Relaxed crystal structures

Zr2CBr2 (P-3m1), relaxed in r2SCAN+rVV10:
{"group": "P-3m1", "cell": {"a": 3.494, "c": 9.477}, "sites": [["C", "1a", 0, 0, 0], ["Zr", "2d", "1/3", "2/3", 0.1241], ["Br", "2d", "2/3", "1/3", 0.3286]]}

Zr2NBr2 (P-3m1), relaxed in r2SCAN+rVV10:
{"group": "P-3m1", "cell": {"a": 3.488, "c": 9.295}, "sites": [["N", "1a", 0, 0, 0], ["Zr", "2d", "1/3", "2/3", 0.1185], ["Br", "2d", "2/3", "1/3", 0.326]]}

ZrBr2 (P-3m1), relaxed in PBE:
{"group": "P-3m1", "cell": {"a": 3.496, "c": 8.137}, "sites": [["Zr", "1a", 0, 0, 0], ["Br", "2d", "1/3", "2/3", 0.2347]]}

ZrBr2Cl (Cmcm), relaxed in r2SCAN+rVV10:
{"group": "Cmcm", "cell": {"a": 11.764, "b": 6.487, "c": 6.132}, "sites": [["Zr", "4a", 0, 0, 0], ["Cl", "4c", 0, 0.3134, 0.25], ["Br", "8g", 0.1619, 0.8255, 0.25]]}

HfZrBr4Cl2 (C2/m), relaxed in r2SCAN+rVV10:
{"group": "C2/m", "cell": {"a": 6.479, "b": 11.746, "c": 6.092, "beta": 90.77}, "sites": [["Zr", "2a", 0, 0, 0], ["Hf", "2c", 0, 0, 0.5], ["Cl", "4i", 0.3124, 0, 0.2601], ["Br", "8j", 0.8259, 0.1616, 0.2525]]}

ZrSBr (Pmmn), relaxed in PBE:
{"group": "Pmmn", "origin": 1, "cell": {"a": 5.076, "b": 3.72, "c": 8.966}, "sites": [["Zr", "2b", 0, 0.5, 0.0906], ["S", "2a", 0, 0, 0.8883], ["Br", "2a", 0, 0, 0.3156]]}
